Relaxed structures from a DFT study of interstitial H in amorphous InGaZnO4

They can include metastable forms and reference structures, such as a clean host or a free molecule. Learned potentials proposed many of the starting structures, and made any amorphous part.

A periodic cell (24 Ga, 1 H, 24 In, 96 O and 24 Zn atoms, charge -1), relaxed in HSE06:
169
Lattice="12.9591 0 0 0 12.9591 0 0 0 12.9591" pbc="T T T"
O 7.532 0.473 0.125
O 3.317 5.764 0.241
Zn 1.186 10.157 0.212
O 10.406 0.605 0.259
In 5.348 6.156 0.35
Zn 11.288 9.786 0.507
In 10.252 2.636 0.571
Zn 8.774 8.28 0.787
In 12.036 6.903 0.965
O 0.476 0.92 1.097
Zn 11.875 12.71 1.085
O 7.685 6.769 1.204
O 2.766 9.71 1.206
O 9.627 4.469 1.262
O 12.634 10.933 1.321
O 6.504 2.592 1.463
In 2.486 4.347 1.543
O 10.496 8.313 1.542
In 4.368 11.039 1.616
O 3.461 12.895 1.646
O 6.113 9.638 1.738
O 8.923 11.493 1.693
Ga 7.049 0.897 1.867
O 3.885 2.944 2.023
Zn 1.623 12.613 2.142
O 5.498 5.38 2.23
O 0.802 7.061 2.265
O 0.628 3.961 2.406
Ga 7.364 10.88 2.402
O 6.18 12.327 2.457
O 10.974 2.487 2.587
Ga 5.508 3.575 2.655
In 2.277 8.394 2.687
Ga 3.61 1.347 2.825
O 11.499 5.964 2.928
O 8.43 1.211 3.023
Ga 7.694 6.343 3.004
In 12.902 2.039 3.079
O 4.137 7.761 3.148
O 11.73 12.612 3.12
Zn 9.838 12.778 3.071
In 10.183 4.288 3.302
Ga 0.411 5.574 3.277
Ga 12.513 10.929 3.264
O 1.369 11.182 3.39
O 1.883 1.247 3.506
O 2.8 5.278 3.526
Zn 10.66 7.798 3.638
O 8.169 4.68 3.664
Ga 4.561 6.045 3.83
O 4.228 10.725 3.818
O 4.987 1.367 4.043
In 5.556 9.066 3.955
O 11.804 9.435 4.041
O 7.478 10.033 4
O 6.337 6.969 4.113
O 8.806 7.4 4.119
O 5.32 4.125 4.445
Zn 5.093 12.385 4.472
O 1.907 8.872 4.691
O 9.275 12.292 4.902
In 7.991 1.058 5.013
Ga 2.41 10.808 4.954
O 0.532 5.406 5.088
O 12.912 1.736 5.163
Zn 8.859 10.382 5.246
Zn 7.134 4.467 5.255
O 10.849 4.001 5.351
O 3.011 12.608 5.397
Ga 1.728 1.163 5.468
In 2.445 4.744 5.607
O 11.284 7.136 5.578
Ga 7.471 7.626 5.575
O 4.022 6.267 5.728
O 6.584 12.649 5.708
In 12.897 8.912 5.809
In 4.88 2.485 5.931
O 2.767 2.705 5.853
Ga 11.852 5.405 5.925
O 7.057 2.66 6.015
O 0.63 10.908 6.002
O 5.959 8.708 6.051
Zn 11.377 2.209 6.221
In 3.069 8.082 6.342
H 10.245 10.772 6.41
O 8.721 8.779 6.508
O 9.529 1.391 6.56
O 7.098 5.989 6.551
O 3.405 10.154 6.576
Ga 9.884 12.394 6.736
Ga 10.282 7.841 6.968
O 1.197 7.872 7.143
O 1.366 0.388 7.283
Ga 5.344 6.003 7.358
O 11.504 9.114 7.377
Ga 0.103 11.937 7.373
In 3.435 12.184 7.435
O 4.729 0.996 7.461
O 4.821 4.194 7.499
Ga 6.525 12.66 7.525
O 11.477 12.824 7.594
Zn 8.113 2.359 7.667
O 2.08 5.072 7.707
O 12.183 5.453 7.722
O 8.453 11.817 7.936
O 4.319 7.46 8.022
In 5.347 9.428 7.993
O 5.335 11.461 8.142
O 12.435 2.47 8.174
O 9.65 6.728 8.248
Zn 8.547 9.831 8.279
Zn 8.087 5.625 8.372
In 0.825 6.548 8.633
O 7.076 1.015 8.702
Zn 1.375 1.748 8.668
Ga 3.362 4.199 8.656
O 8.414 3.791 8.843
Ga 12.169 4.088 8.905
O 6.299 6.065 9.135
O 0.008 11.121 9.102
Zn 11.598 0.982 9.224
O 7.043 9.079 9.169
Zn 11.855 9.539 9.197
O 2.98 2.54 9.302
O 2.688 12.229 9.357
In 4.932 1.529 9.502
Zn 8.513 0.054 9.62
O 9.893 9.335 9.8
O 4.14 9.454 9.822
O 9.881 1.406 9.891
O 12.276 7.674 9.859
O 10.812 4.404 10.131
In 4.008 7.437 10.148
Ga 9.395 3.155 10.241
O 0.441 4.682 10.177
O 3.874 5.203 10.181
In 10.321 7.012 10.201
Ga 1.098 12.035 10.252
O 0.366 0.819 10.443
Zn 5.905 4.656 10.397
O 1.984 7.065 10.4
Zn 7.031 7.602 10.377
O 5.889 2.803 10.743
In 3.842 11.204 10.83
O 4.959 12.947 10.806
O 8.489 6.502 10.921
O 8.185 11.835 11.147
Ga 9.026 10.154 11.185
Zn 0.487 7.632 11.447
In 2.2 5.102 11.515
Ga 12.051 4.809 11.656
O 1.826 11.232 11.707
O 5.437 7.617 11.782
Zn 6.343 12.435 11.937
O 8.788 3.231 11.97
O 10.807 6.171 12.223
In 0.668 1.938 12.26
O 11.926 3.109 12.348
O 6.567 4.869 12.298
O 7.961 9.118 12.256
O 10.286 10.9 12.309
Zn 6.766 2.84 12.455
O 5.116 10.946 12.541
O 2.076 3.329 12.584
O 0.396 5.85 12.55
In 8.625 5.366 12.672
Zn 6.049 9.269 12.698
O 12.83 8.686 12.845
Ga 9.101 12.316 12.915

A periodic cell (24 Ga, 1 H, 24 In, 96 O and 24 Zn atoms, charge -1), relaxed in r2SCAN:
169
Lattice="12.9591 0 0 0 12.9591 0 0 0 12.9591" pbc="T T T"
O 7.574 0.46 0.145
O 10.435 0.616 0.245
Zn 1.162 10.197 0.212
O 3.392 5.902 0.304
In 5.44 6.244 0.408
Zn 11.262 9.824 0.51
In 10.336 2.658 0.551
Zn 8.743 8.315 0.806
In 12.015 6.929 0.942
O 2.776 9.712 1.138
O 0.435 0.97 1.214
O 9.645 4.494 1.241
O 7.661 6.795 1.202
Zn 11.825 12.767 1.224
O 12.623 10.973 1.292
O 10.469 8.341 1.533
O 3.47 0 1.584
O 6.705 2.584 1.587
In 2.597 4.415 1.589
O 6.034 9.614 1.59
In 4.339 11.073 1.561
O 8.938 11.365 1.634
Ga 7.112 0.833 1.912
O 4.036 2.977 2.013
O 0.812 7.062 2.228
Zn 1.638 12.676 2.163
O 5.642 5.388 2.288
Ga 7.315 10.815 2.253
O 0.679 4.03 2.376
O 6.149 12.275 2.364
O 10.98 2.523 2.592
In 2.301 8.386 2.631
Ga 5.658 3.579 2.719
Ga 3.697 1.375 2.807
O 11.473 5.995 2.918
Ga 7.621 6.287 3
O 4.178 7.711 3.021
O 8.471 0.876 3.147
In 12.948 2.144 3.056
Ga 12.558 10.868 3.229
O 11.636 12.471 3.218
In 10.154 4.314 3.298
Ga 0.364 5.613 3.261
O 1.413 11.17 3.321
Zn 9.763 12.337 3.262
O 1.967 1.319 3.492
O 2.868 5.275 3.548
Zn 10.613 7.834 3.619
O 8.106 4.606 3.66
O 7.434 9.962 3.837
O 4.209 10.717 3.785
Ga 4.596 6.046 3.859
In 5.527 9.047 3.872
O 11.908 9.325 3.943
O 5.081 1.324 4.044
O 8.815 7.288 4.123
O 6.327 7.004 4.171
O 5.369 4.139 4.496
Zn 5.008 12.372 4.537
O 1.968 8.847 4.667
Ga 2.428 10.785 4.907
In 7.982 0.941 5.105
O 12.93 1.748 5.121
O 0.519 5.455 5.075
O 9.293 11.948 5.182
O 10.833 4.027 5.349
Zn 7.194 4.455 5.34
O 3.004 12.583 5.341
Ga 1.748 1.178 5.432
In 2.433 4.779 5.611
O 11.3 7.179 5.586
Ga 7.517 7.65 5.568
Zn 7.862 10.604 5.58
O 4.042 6.306 5.726
In 12.892 8.877 5.767
O 6.639 12.347 5.785
In 4.858 2.552 5.922
O 2.736 2.733 5.864
Ga 11.834 5.434 5.931
O 0.661 10.878 5.915
O 7.075 2.6 6.03
O 6.134 8.979 6.003
Zn 11.417 2.259 6.194
In 3.042 8.089 6.383
O 9.557 1.391 6.536
O 8.704 8.873 6.472
O 7.113 6.02 6.586
O 3.445 10.171 6.596
Ga 9.923 12.476 6.829
Ga 10.259 7.939 6.914
O 1.377 0.372 7.241
O 4.669 0.952 7.218
O 1.156 7.906 7.175
O 11.401 9.329 7.261
Ga 0.16 11.867 7.324
Ga 5.359 5.974 7.386
In 3.353 12.226 7.447
O 4.792 4.186 7.479
O 11.557 12.78 7.52
Ga 6.171 12.896 7.544
Zn 8.108 2.354 7.709
O 2.117 5.12 7.698
O 12.169 5.451 7.721
O 4.394 7.495 7.982
In 5.353 9.501 7.97
O 8.87 11.598 8.049
O 12.362 2.464 8.092
O 9.645 6.789 8.193
Zn 8.61 9.698 8.343
O 5.261 11.529 8.32
Zn 8.098 5.658 8.49
O 7.207 0.906 8.642
Zn 1.269 1.693 8.676
Ga 3.347 4.149 8.654
In 0.829 6.524 8.656
O 8.336 3.785 8.902
Ga 12.163 4.066 8.892
O 0.108 11.018 9.015
Zn 11.862 9.528 9.118
Zn 11.561 0.941 9.189
O 6.244 5.971 9.188
O 7.035 9.041 9.167
O 2.748 2.613 9.405
O 2.668 12.326 9.405
Zn 8.568 12.873 9.558
O 9.848 1.37 9.831
O 12.305 7.7 9.803
O 4.138 9.441 9.787
O 9.943 9.246 9.853
H 5.45 0.54 9.993
O 10.811 4.346 10.139
O 0.434 4.738 10.142
In 4.057 7.415 10.11
Ga 9.387 3.109 10.242
O 3.84 5.191 10.177
In 10.353 7.018 10.17
Ga 1.043 12.017 10.245
O 0.223 0.739 10.302
O 2.005 7.133 10.412
Zn 7.029 7.566 10.379
Zn 5.804 4.551 10.475
In 3.826 11.206 10.737
O 5.036 0.142 10.779
O 8.494 6.418 10.791
O 8.165 11.798 11.141
O 5.459 2.78 11.171
Ga 9.043 10.128 11.185
In 3.587 1.897 11.293
Zn 0.494 7.739 11.413
Ga 12.09 4.787 11.64
In 2.21 5.252 11.578
O 5.472 7.628 11.739
O 1.813 11.16 11.651
Zn 6.412 12.416 11.95
O 8.782 3.193 11.977
O 10.802 6.158 12.189
O 7.95 9.083 12.222
In 0.839 1.841 12.267
O 6.605 4.899 12.31
O 10.315 10.921 12.255
O 12.072 3.089 12.367
O 5.094 11.027 12.431
O 0.387 5.907 12.524
Zn 6.792 2.876 12.57
O 2.238 3.436 12.611
In 8.665 5.381 12.624
Zn 6.011 9.313 12.573
O 12.796 8.714 12.841
Ga 9.15 12.317 12.902

A periodic cell (24 Ga, 1 H, 24 In, 96 O and 24 Zn atoms, charge -1), relaxed in HSE06:
169
Lattice="12.9591 0 0 0 12.9591 0 0 0 12.9591" pbc="T T T"
O 7.551 0.456 0.151
Zn 1.167 10.188 0.208
O 10.417 0.618 0.272
O 3.409 5.908 0.3
In 5.453 6.218 0.389
In 10.372 2.657 0.537
Zn 11.279 9.829 0.501
Zn 8.748 8.297 0.798
In 12.031 6.938 0.928
O 0.436 0.981 1.224
O 9.652 4.469 1.225
O 7.675 6.775 1.201
O 2.759 9.717 1.175
Zn 11.83 12.776 1.236
O 12.635 10.975 1.293
O 10.483 8.335 1.511
O 6.682 2.581 1.594
In 2.607 4.437 1.589
O 6.009 9.626 1.597
In 4.324 11.068 1.573
O 8.901 11.374 1.642
O 3.461 12.947 1.602
Ga 7.105 0.837 1.919
O 4.018 2.981 2.013
O 0.817 7.07 2.229
Zn 1.631 12.682 2.19
O 5.628 5.396 2.278
Ga 7.283 10.824 2.259
O 0.703 4.043 2.388
O 6.133 12.287 2.367
O 11.015 2.543 2.576
Ga 5.634 3.589 2.706
In 2.299 8.385 2.654
Ga 3.691 1.379 2.801
O 11.478 5.994 2.895
Ga 7.634 6.306 3.004
In 0.012 2.17 3.057
O 4.165 7.73 3.067
O 8.454 0.881 3.161
Ga 12.551 10.86 3.226
O 11.611 12.443 3.209
In 10.171 4.312 3.278
Ga 0.361 5.622 3.255
O 1.394 11.181 3.349
Zn 9.741 12.33 3.265
O 1.97 1.325 3.497
O 2.885 5.277 3.55
Zn 10.62 7.834 3.613
O 8.146 4.641 3.664
O 7.402 9.975 3.842
O 4.205 10.721 3.792
Ga 4.601 6.057 3.863
In 5.512 9.058 3.898
O 5.058 1.331 4.046
O 11.916 9.322 3.957
O 8.806 7.329 4.114
O 6.329 7.006 4.164
O 5.378 4.138 4.486
Zn 5.003 12.381 4.538
O 1.96 8.85 4.678
Ga 2.418 10.783 4.92
In 7.985 0.943 5.111
O 12.941 1.748 5.109
O 0.527 5.457 5.063
O 9.295 11.947 5.189
O 10.856 4.03 5.325
Zn 7.197 4.451 5.318
Ga 1.756 1.186 5.436
O 2.994 12.578 5.353
In 2.438 4.79 5.605
O 11.294 7.168 5.587
Ga 7.511 7.655 5.564
Zn 7.88 10.602 5.573
O 4.036 6.316 5.732
O 2.744 2.749 5.846
In 12.89 8.885 5.78
O 6.649 12.363 5.776
In 4.857 2.556 5.915
Ga 11.847 5.432 5.923
O 0.667 10.866 5.947
O 7.073 2.598 6.022
O 6.13 8.968 6.009
Zn 11.429 2.263 6.186
In 3.039 8.091 6.39
O 9.555 1.385 6.525
O 8.702 8.861 6.482
O 7.11 6.021 6.574
O 3.44 10.159 6.597
Ga 9.923 12.479 6.83
Ga 10.256 7.922 6.914
O 1.383 0.377 7.245
O 4.666 0.95 7.196
O 1.157 7.894 7.167
O 11.398 9.304 7.263
Ga 0.165 11.879 7.333
Ga 5.364 5.977 7.389
In 3.358 12.221 7.443
O 4.785 4.196 7.473
O 11.559 12.784 7.506
Ga 6.165 12.9 7.524
Zn 8.102 2.344 7.706
O 2.116 5.128 7.688
O 12.175 5.445 7.712
O 4.399 7.494 7.991
In 5.356 9.496 7.976
O 12.362 2.473 8.095
O 8.887 11.59 8.05
O 9.646 6.794 8.214
O 5.262 11.523 8.278
Zn 8.613 9.689 8.353
Zn 8.108 5.637 8.456
O 7.206 0.891 8.627
Ga 3.341 4.162 8.645
In 0.825 6.522 8.647
Zn 1.268 1.692 8.689
O 8.374 3.775 8.886
Ga 12.166 4.072 8.892
O 0.089 11.03 9.02
Zn 11.851 9.53 9.115
Zn 11.568 0.939 9.184
O 6.268 5.951 9.18
O 7.03 9.032 9.162
O 2.761 2.62 9.387
O 2.669 12.282 9.389
Zn 8.566 12.865 9.554
O 9.851 1.359 9.826
O 12.293 7.694 9.793
O 4.153 9.443 9.796
O 9.935 9.252 9.878
H 5.425 0.492 9.979
O 10.828 4.322 10.146
O 0.437 4.753 10.133
In 4.045 7.426 10.109
Ga 9.402 3.096 10.237
O 3.838 5.205 10.169
In 10.347 7.031 10.184
Ga 1.044 12.018 10.237
O 0.231 0.733 10.292
O 2.006 7.132 10.399
Zn 7.022 7.545 10.364
Zn 5.789 4.541 10.479
O 5.016 0.119 10.774
O 8.51 6.453 10.843
In 3.805 11.19 10.751
O 8.16 11.803 11.149
O 5.435 2.772 11.19
Ga 9.035 10.137 11.206
In 3.573 1.888 11.273
Zn 0.477 7.719 11.397
Ga 12.108 4.781 11.637
In 2.222 5.267 11.582
O 1.808 11.151 11.64
O 5.464 7.615 11.735
O 8.794 3.185 11.968
Zn 6.396 12.401 11.951
O 10.824 6.146 12.182
O 7.942 9.11 12.249
In 0.888 1.849 12.291
O 6.62 4.886 12.303
O 10.298 10.93 12.277
O 12.104 3.084 12.366
O 5.071 11.017 12.436
O 0.397 5.918 12.514
Zn 6.797 2.862 12.568
O 2.225 3.484 12.63
In 8.676 5.359 12.623
Zn 6 9.305 12.582
O 12.802 8.713 12.825
Ga 9.134 12.325 12.918

A periodic cell (24 Ga, 24 In, 96 O and 24 Zn atoms), relaxed in r2SCAN:
168
Lattice="12.9591 0 0 0 12.9591 0 0 0 12.9591" pbc="T T T"
O 7.573 0.493 0.131
O 3.391 5.592 0.145
O 10.442 0.607 0.21
Zn 1.184 10.17 0.178
In 5.426 6.161 0.335
Zn 11.29 9.787 0.452
In 10.281 2.637 0.561
Zn 8.791 8.293 0.772
In 12.071 6.896 0.925
O 0.459 0.923 1.099
O 2.799 9.701 1.105
O 9.684 4.507 1.227
O 7.691 6.779 1.187
Zn 11.824 12.715 1.158
O 12.635 10.942 1.263
O 6.688 2.588 1.549
O 10.513 8.316 1.508
In 4.392 11.05 1.517
O 3.482 12.919 1.542
O 6.094 9.577 1.638
O 8.948 11.399 1.65
In 2.65 4.458 1.679
Ga 7.107 0.838 1.905
O 3.996 2.936 1.958
Zn 1.657 12.616 2.085
O 5.489 5.369 2.214
O 0.888 7.023 2.185
O 0.723 4.005 2.31
Ga 7.348 10.81 2.292
O 6.17 12.27 2.373
O 11.009 2.519 2.573
In 2.284 8.454 2.648
Ga 5.624 3.572 2.665
Ga 3.693 1.327 2.763
O 11.522 5.989 2.899
In 0.006 2.101 3.007
Ga 7.719 6.35 2.99
O 4.149 7.726 3.028
O 8.477 0.924 3.132
Ga 0.404 5.596 3.242
Ga 12.571 10.879 3.207
Zn 9.803 12.419 3.237
O 11.686 12.509 3.164
In 10.185 4.318 3.282
O 1.432 11.142 3.286
O 1.95 1.27 3.43
O 8.14 4.652 3.615
O 2.859 5.303 3.58
Zn 10.657 7.854 3.593
Ga 4.615 6.069 3.842
O 4.215 10.728 3.766
In 5.52 9.052 3.869
O 11.941 9.336 3.925
O 7.419 9.996 3.906
O 5.08 1.325 3.996
O 6.359 6.998 4.1
O 8.852 7.356 4.123
O 5.374 4.147 4.438
Zn 5.061 12.367 4.516
O 1.982 8.873 4.678
Ga 2.454 10.814 4.894
In 7.999 0.952 5.102
O 12.956 1.772 5.086
O 0.525 5.432 5.053
O 9.353 12.018 5.169
O 10.838 4.053 5.332
Zn 7.199 4.479 5.275
O 3.03 12.606 5.319
Ga 1.77 1.175 5.386
Ga 7.504 7.688 5.546
In 2.447 4.79 5.613
O 11.32 7.211 5.566
Zn 7.947 10.68 5.591
O 4.072 6.324 5.715
O 2.757 2.735 5.806
In 12.921 8.898 5.759
O 6.663 12.364 5.807
In 4.882 2.552 5.872
Ga 11.84 5.463 5.905
O 0.669 10.906 5.885
O 7.094 2.634 5.976
O 6.032 8.867 6.017
Zn 11.431 2.273 6.133
In 3.092 8.123 6.368
O 9.602 1.443 6.507
O 7.145 6.036 6.533
O 8.682 8.926 6.461
O 3.456 10.209 6.599
Ga 9.945 12.534 6.842
Ga 10.259 7.995 6.871
O 1.391 0.376 7.201
O 4.693 0.981 7.206
O 1.195 7.919 7.151
O 11.424 9.357 7.244
Ga 5.39 6.028 7.331
Ga 0.17 11.879 7.3
O 4.845 4.222 7.403
In 3.382 12.255 7.443
O 11.59 12.823 7.521
Zn 8.142 2.428 7.647
Ga 6.183 12.935 7.594
O 2.118 5.109 7.681
O 12.189 5.469 7.696
O 4.379 7.493 8.001
In 5.338 9.524 8.001
O 12.399 2.472 8.074
O 8.932 11.609 8.055
O 9.67 6.841 8.159
Zn 8.608 9.725 8.345
Zn 8.141 5.691 8.406
O 5.276 11.558 8.359
O 7.344 0.934 8.542
Zn 1.283 1.753 8.548
Ga 3.418 4.185 8.57
In 0.846 6.543 8.619
O 8.368 3.827 8.875
Ga 12.159 4.08 8.851
O 0.086 11.055 9.01
O 6.301 6.032 9.127
Zn 11.868 9.532 9.11
Zn 11.598 0.966 9.175
O 2.837 2.578 9.206
O 7.037 9.077 9.182
O 2.669 12.343 9.387
Zn 8.591 12.895 9.573
O 12.34 7.699 9.801
O 9.955 9.265 9.846
O 4.093 9.448 9.81
O 9.905 1.382 9.864
O 10.819 4.376 10.1
O 0.444 4.663 10.122
O 3.914 5.105 10.144
In 10.364 7.057 10.145
In 4.054 7.403 10.116
Ga 9.403 3.122 10.214
Ga 1.068 12.009 10.216
O 0.295 0.78 10.357
Zn 5.986 4.586 10.372
O 2.03 7.006 10.392
Zn 7.061 7.582 10.368
O 8.524 6.423 10.783
In 3.844 11.231 10.788
In 3.93 1.963 10.873
O 5.785 2.777 10.942
O 8.138 11.817 11.146
O 4.701 0.144 11.166
Ga 9.023 10.146 11.167
Zn 0.558 7.64 11.416
In 2.206 5.008 11.451
Ga 12.067 4.806 11.601
O 5.465 7.582 11.74
O 1.802 11.26 11.692
Zn 6.324 12.518 11.922
O 8.831 3.215 11.958
O 2.371 2.909 12.057
In 0.615 1.834 12.198
O 10.851 6.193 12.168
O 7.983 9.028 12.185
O 6.654 4.875 12.279
O 10.295 10.913 12.26
O 11.993 3.127 12.361
O 5.187 10.925 12.444
Zn 6.876 2.848 12.531
O 0.458 5.78 12.514
In 8.695 5.396 12.616
Zn 6.07 9.248 12.61
O 12.845 8.667 12.807
Ga 9.121 12.319 12.892
